Relaxed structures: amorphous Al55Y21Ta15Si9 oxide

A learned potential made each cell by melting and quenching, and set its density. DFT then relaxed only the atoms.

A cell of the glass (Al16O49Si3Ta4Y6), relaxed in r2SCAN:
78
Lattice="9.9648 0 0 0 9.9648 0 0 0 9.9648" pbc="T T T"
O 9.767 4.691 0.047
O 0.924 1.647 0.343
Si 2.254 2.477 0.695
Al 9.032 8.302 0.702
Al 9.247 1.49 0.8
O 2.976 8.723 0.915
O 5.826 0.333 1.139
O 3.37 1.55 1.357
O 8.735 9.882 1.422
Ta 0.965 5.39 1.468
Si 6.599 6.298 1.454
Al 4.091 9.947 1.534
O 7.345 4.859 1.594
O 0.282 7.243 1.563
O 1.832 3.592 1.842
O 7.691 7.458 1.911
O 8.84 2.422 2.241
O 5.225 6.342 2.234
O 9.761 4.804 2.829
O 2.441 6.143 2.771
Al 8.104 4.01 3.021
Y 1.734 8.229 2.965
Y 7.214 0.802 3.084
O 3.799 9.372 3.234
O 6.663 2.979 3.343
Al 4.064 5.879 3.423
Y 0.586 2.643 3.683
Al 8.062 7.464 3.722
O 1.376 0.293 3.973
O 9.617 8.164 4.072
O 6.871 8.641 4.326
O 4.177 4.409 4.387
O 7.728 5.881 4.379
O 4.927 1.471 4.482
Al 5.388 3.158 4.471
O 8.888 0.988 4.622
Ta 3.322 0.462 4.784
O 2.478 2.293 4.78
O 8.82 3.54 4.87
O 4.606 6.737 4.911
Al 0.007 9.601 4.981
O 2.143 8.3 5.331
Al 5.662 8.047 5.439
Al 7.898 4.775 5.729
O 6.211 4.091 5.84
O 4.601 9.322 5.997
Ta 4.644 5.263 6.391
Al 2.363 2.437 6.525
O 2.732 0.73 6.714
Y 8.774 1.917 6.662
O 2.762 5.964 6.721
Si 2.113 7.471 6.697
O 9.702 9.736 6.741
O 3.723 3.475 6.869
O 6.053 7.005 6.895
O 0.809 2.964 7.016
O 0.581 7.127 7.238
O 8.51 4.632 7.394
O 6.953 1.049 7.453
Al 4.024 9.741 7.645
O 2.827 8.311 7.974
Al 9.633 8.509 7.962
Y 0.889 4.894 8.126
O 5.085 4.926 8.18
O 4.417 1.337 8.49
Al 6.447 7.646 8.533
Al 4.323 3.26 8.588
O 5.452 9.096 8.67
O 8.141 8.171 8.895
Ta 6.253 1.05 9.189
O 2.728 3.362 9.362
Y 7.509 4.277 9.381
O 8.107 1.965 9.514
O 0.501 8.699 9.485
O 5.789 2.915 9.563
Al 2.099 7.925 9.633
O 1.934 6.167 9.76
O 6.462 6.419 9.801

A cell of the glass (Al17O51Si2Ta5Y6), relaxed in r2SCAN:
81
Lattice="10.0716 0 0 0 10.0716 0 0 0 10.0716" pbc="T T T"
O 5 2.762 0.065
O 1.726 3.087 0.065
O 3.322 9.322 0.09
Al 8.26 6.915 0.235
Al 7.579 0.097 0.309
Ta 0.87 4.837 0.272
O 1.188 0.689 0.74
O 9.178 3.905 0.832
Al 4.677 0.012 1.337
Y 2.724 7.425 1.495
O 8.62 0.079 1.744
Al 1.909 2.159 1.703
O 6.899 3.693 1.73
O 0.742 6.183 1.693
O 6.15 0.904 1.903
O 3.642 1.53 1.906
O 7.94 6.949 1.965
Ta 5.164 2.812 2.24
O 1.351 3.869 2.238
Al 0.231 0.079 2.287
Si 8.455 3.601 2.271
O 4.568 8.655 2.442
O 1.255 8.665 2.515
O 4.247 4.342 2.675
O 1.155 1.385 3.113
O 8.687 2.367 3.235
O 8.895 4.854 3.253
Ta 0.897 5.241 3.493
O 2.571 6.214 3.466
O 5.912 6.14 3.572
Y 7.477 0.679 3.699
Ta 7.723 6.481 3.806
O 5.93 2.607 4.008
Al 4.218 5.7 4.024
Al 5.25 8.519 4.096
O 9.624 9.706 4.126
Al 0.662 8.33 4.158
O 9.905 6.795 4.31
O 7.168 8.287 4.618
O 5.316 0.043 4.81
O 1.353 4.18 5.025
O 4.231 7.413 4.984
Y 0.888 1.02 5.251
O 4.154 4.589 5.382
O 1.758 8.822 5.45
O 2.952 1.806 5.491
O 7.621 5.519 5.544
Al 2.82 3.562 5.826
Y 6.139 3.795 5.944
Al 4.379 0.873 6.049
Al 3.178 8.12 6.221
O 8.034 0.505 6.318
Al 7.706 8.827 6.364
O 5.107 2.075 7.122
O 9.041 7.879 7.067
O 3.925 9.525 7.086
O 0.206 1.841 7.327
O 7.835 3.375 7.378
O 6.361 8.386 7.444
Y 8.862 5.525 7.46
Al 8.501 1.704 7.575
O 2.729 3.586 7.586
O 3.499 7.131 7.648
O 5.04 4.483 8.265
Al 1.346 2.764 8.369
Al 4.169 2.812 8.498
O 0.349 4.321 8.503
Ta 4.941 8.559 8.584
O 2.664 1.361 8.682
Al 9.738 8.263 8.653
O 1.106 9.198 8.701
Al 3.969 5.81 8.758
O 7.912 1.419 9.225
O 7.556 5.717 9.21
O 9.907 6.655 9.443
Si 2.044 0.124 9.538
Y 6.955 3.624 9.514
O 4.915 7.036 9.681
O 8.318 8.622 9.685
O 2.613 5.685 9.947
O 5.792 9.683 9.913

A cell of the glass (Al16O49Si3Ta4Y6), relaxed in r2SCAN:
78
Lattice="9.9648 0 0 0 9.9648 0 0 0 9.9648" pbc="T T T"
Ta 6.504 6.687 0.057
O 2.98 7.988 0.225
Al 4.431 9.413 0.155
O 8.053 1.945 0.492
O 8.318 7.355 0.503
O 5.45 8.03 0.73
O 5.453 3.098 0.863
Si 9.811 6.777 0.914
Al 1.99 1.275 1.238
O 3.547 0.439 1.446
Al 6.482 1.705 1.388
O 6.22 5.49 1.431
Y 9.483 3.295 1.59
O 9.687 5.359 1.577
O 1.79 3.02 1.808
Al 2.647 7.266 1.82
O 2.806 5.516 1.908
O 0.829 7.733 1.893
O 0.634 0.667 2.124
Al 5.702 4.142 2.425
Si 2.694 4.089 2.629
O 6.274 0.47 2.671
O 7.122 3.043 2.813
O 4.099 3.291 2.937
Al 0.342 9.174 2.967
O 3.276 8.013 3.281
O 8.704 8.526 3.352
Y 4.316 0.007 3.632
Al 7.378 9.606 3.786
O 9.583 3.526 3.95
O 5.226 5.104 3.977
O 2.34 4.243 4.271
Al 8.036 2.8 4.35
O 7.632 6.174 4.37
O 6.054 8.536 4.496
O 8.222 1.016 4.6
Al 6.016 6.571 4.593
O 0.994 9.241 4.61
O 0.588 6.32 4.668
Al 8.955 7.181 4.686
Al 4.201 3.794 4.778
Al 0.65 4.529 4.993
O 4.952 2.201 5.194
Y 2.278 7.627 5.262
O 3.654 9.395 5.765
O 7.493 3.399 5.952
O 8.677 8.316 6.042
O 5.125 6.692 6.18
Y 9.673 0.287 6.274
Al 6.113 2.376 6.496
O 4.167 4.338 6.469
O 0.742 3.743 6.616
O 9.114 5.631 6.65
Y 5.617 8.827 6.809
O 1.783 1.352 6.925
O 6.657 0.733 6.988
Al 2.772 9.916 7.219
Si 4.362 5.704 7.272
O 1.52 8.644 7.441
O 2.97 6.516 7.534
Ta 8.718 4.124 7.63
O 8.901 2.063 7.709
Y 8.795 7.369 8.004
O 6.199 2.853 8.204
Ta 1.581 2.797 8.253
O 6.633 7.616 8.281
O 4.044 9.584 8.368
O 8.697 9.599 8.473
Al 2.113 7.526 8.732
Ta 7.571 1.052 8.771
O 3.258 3.362 8.817
O 7.818 5.217 8.85
O 5.081 5.416 8.755
O 0.154 3.825 9.094
Al 4.986 3.623 9.222
O 0.61 6.853 9.405
O 1.464 1.438 9.545
O 6.018 0.544 9.922

A cell of the glass (Al16O49Si3Ta4Y6), relaxed in r2SCAN:
78
Lattice="9.9648 0 0 0 9.9648 0 0 0 9.9648" pbc="T T T"
O 7.858 9.81 0.064
O 7.947 6.737 0.322
Y 0.969 2.938 0.444
Si 5.31 4.533 0.354
Si 9.37 0.334 0.455
O 3.779 8.944 0.475
Al 3.741 7.206 0.76
O 9.674 4.907 0.891
O 2.272 1.154 1.233
O 0.071 9.057 1.216
O 9.126 1.731 1.332
Al 1.601 5.949 1.568
O 6.165 1.49 1.825
O 1.942 4.263 2.008
O 5.257 4.721 1.994
Al 7.709 2.263 2.225
Al 8.916 5.468 2.419
O 3.093 6.784 2.372
O 7.686 3.994 2.504
O 0.341 6.71 2.578
Al 0.18 8.425 2.826
Al 2.325 0.816 2.943
O 7.546 6.299 3.362
O 6.154 8.891 3.361
O 3.983 0.821 3.466
O 1.413 9.407 3.559
Ta 5.809 0.706 3.725
O 1.345 2.092 3.73
Al 1.591 3.811 3.666
Ta 6.184 4.717 3.664
O 7.703 1.505 3.815
O 9.854 4.495 3.775
O 8.849 8.798 3.958
Al 7.371 7.87 4.218
O 5.299 3.162 4.362
Y 9.677 0.815 4.721
Y 3.244 6.89 4.667
O 2.75 4.492 4.82
O 5.222 5.967 4.796
Si 9.095 4.767 5.195
O 7.54 4.259 5.252
O 9.244 6.338 5.525
O 5.899 0.452 5.629
Al 4.045 3.497 5.587
O 3.448 8.893 5.709
O 6.874 7.974 5.947
O 9.871 3.774 6.214
O 1.099 0.467 6.316
O 3.412 2.074 6.457
O 8.348 0.999 6.578
Ta 2.765 0.185 6.848
Ta 7.014 9.735 7.017
O 4.877 4.018 7.129
O 3.303 6.561 7.054
Al 8.927 6.808 7.167
Y 5.474 6.389 7.322
Y 7.421 3.11 7.412
Al 0.588 4.299 7.731
O 7.706 5.667 7.812
O 0.541 6.126 7.84
O 8.605 8.385 7.856
O 6.298 1.282 8.116
Al 3.658 2.903 8.191
Al 2.069 7.019 8.23
O 2.168 8.823 8.293
O 2.003 3.599 8.449
O 6.111 8.566 8.529
O 3.407 1.051 8.695
O 9.205 3.696 8.73
O 0.559 0.801 9.377
Al 7.683 8.161 9.386
Al 8.308 5.13 9.59
Al 2.288 0.019 9.791
O 4.396 3.299 9.783
O 6.797 4.145 9.752
O 4.859 6.059 9.794
Y 5.363 0.546 9.952
O 2.199 6.603 9.962

A cell of the glass (Al16O51Si2Ta5Y7), relaxed in r2SCAN:
81
Lattice="10.1098 0 0 0 10.1098 0 0 0 10.1098" pbc="T T T"
Al 1.923 0.929 0.253
Al 0.729 4.024 0.291
O 0.709 5.867 0.323
Ta 9.465 7.18 0.263
O 7.675 8.583 0.29
Al 7.914 2.925 0.406
O 3.918 4.193 0.736
O 8.225 1.219 0.897
O 1.305 2.419 0.926
O 5.885 6.486 1.147
O 2.795 7.775 1.113
Y 4.29 9.464 1.4
O 7.019 3.869 1.55
O 9.989 8.546 1.539
O 2.113 0.055 1.764
O 4.868 1.925 1.852
O 8.652 6.276 1.966
Al 7.017 5.503 2.094
Al 1.55 8.543 2.212
O 0.321 4.172 2.355
Ta 4.131 3.638 2.557
Al 1.04 2.598 2.665
Y 8.227 9.778 2.726
O 5.986 9.861 2.696
Al 10.048 5.754 2.929
O 1.388 6.833 3.08
O 4.086 5.421 3.185
O 2.618 2.948 3.327
Al 5.783 1.457 3.42
O 0.178 1.409 3.596
O 3.695 8.328 3.555
Al 3.113 6.705 3.717
O 5.548 3.223 3.873
O 6.997 5.478 3.929
O 0.747 9.054 4.006
O 7.384 1.129 4.196
O 7.526 8.318 4.32
O 9.569 6.351 4.591
Si 0.735 0.43 4.759
O 4.666 1.012 4.792
Al 7.864 6.724 4.848
Y 5.414 8.997 4.754
Al 0.815 7.461 4.902
Al 6.386 4.195 5.052
O 2.338 6.55 5.336
O 2.062 0.78 5.546
O 9.681 0.349 5.945
Al 3.473 1.767 5.901
O 7.547 3.391 6.098
O 2.702 3.359 6.196
O 5.227 4.806 6.22
Y 7.577 1.238 6.318
O 4.675 7.371 6.259
O 7.235 6.415 6.485
O 0.991 8.222 6.507
Al 2.847 7.543 6.767
Si 5.623 6.206 6.891
O 6.025 9.716 6.869
O 0.11 4.788 7.055
Ta 1.896 4.598 7.314
O 4.327 1.611 7.495
O 3.163 9.068 7.557
Ta 0.21 9.607 7.721
Y 8.167 4.578 7.946
O 2.756 6.235 7.959
O 8.552 0.139 8.189
Ta 4.705 9.906 8.21
O 5.626 6.113 8.516
O 1.09 0.615 8.847
O 0.009 8.159 8.876
O 6.925 3.045 9.006
O 1.947 3.864 8.995
O 8.046 6.35 9.381
O 6.032 0.59 9.488
O 5.001 8.341 9.537
Y 4.904 2.573 9.605
Al 7.683 0.116 9.746
O 9.281 3.687 9.729
O 3.575 0.712 9.793
Al 6.501 7.263 9.788
Y 3.725 6.314 10.055

A cell of the glass (Al16O49Si3Ta4Y6), relaxed in r2SCAN:
78
Lattice="9.9648 0 0 0 9.9648 0 0 0 9.9648" pbc="T T T"
O 3.915 8.089 0.085
O 6.979 0.529 0.179
Al 8.201 9.038 0.313
Ta 8.168 2.107 0.588
O 3.889 4.118 0.59
O 1.892 2.261 0.819
O 9.272 0.465 0.904
O 6.602 3.009 1.052
O 1.082 4.812 1.147
O 6.45 5.744 1.171
Al 5.51 4.282 1.507
O 1.668 7.299 1.477
Al 2.383 3.775 1.81
O 5.06 9.333 1.844
O 7.916 8.215 1.861
Ta 3.367 8.114 1.972
O 9.185 2.69 2.15
Y 0.913 1.084 2.338
Al 7.612 6.544 2.331
O 9.061 5.578 2.557
Al 1.014 5.998 2.653
O 2.415 9.424 2.948
O 4.869 4.104 3.096
O 2.574 5.149 3.055
O 2.544 2.495 3.215
O 4.16 7.125 3.306
Al 9.003 3.976 3.377
Y 6.456 9.054 3.535
Al 4.153 2.69 3.846
O 7.049 6.951 3.952
O 5.316 1.382 4.056
O 7.57 3.518 4.243
O 0.804 7.047 4.172
O 0.523 4.158 4.327
Al 3.891 5.482 4.279
O 0.599 0.835 4.568
O 7.739 0.577 4.814
Al 6.807 2.087 4.788
Y 1.789 8.954 5.055
O 3.772 3.552 5.397
O 5.378 5.447 5.38
Al 0.686 5.67 5.356
O 5.184 8.995 5.397
Al 7.109 6.043 5.498
Al 9.222 0.792 5.714
Y 1.719 2.685 5.684
O 2.623 6.112 5.674
O 8.868 5.643 5.821
O 3.043 0.754 5.927
Al 4.786 0.731 6.109
O 5.855 2.224 6.331
Al 5.313 3.979 6.448
O 9.328 2.391 6.451
O 9.885 9.443 6.683
O 6.912 7.387 6.75
Si 5.569 8.279 6.823
O 0.786 4.612 6.937
O 7.054 4.561 6.959
Ta 8.925 4.15 7.318
Al 2.919 6.645 7.313
O 4.505 7.28 7.489
O 1.59 7.792 7.639
O 5.417 9.701 7.666
Si 0.605 9.045 8.114
O 4.901 4.46 8.151
O 2.731 2.957 8.271
O 1.424 0.318 8.692
O 2.653 5.58 8.702
O 8.771 5.477 8.767
Y 6.626 6.087 8.787
Si 3.512 4.211 8.934
O 8.709 2.885 8.973
O 9.554 8.361 9.202
Al 2.464 1.554 9.309
O 6.74 8.155 9.436
O 4.07 0.928 9.605
Y 0.715 6.246 9.596
Ta 5.248 9.491 9.815
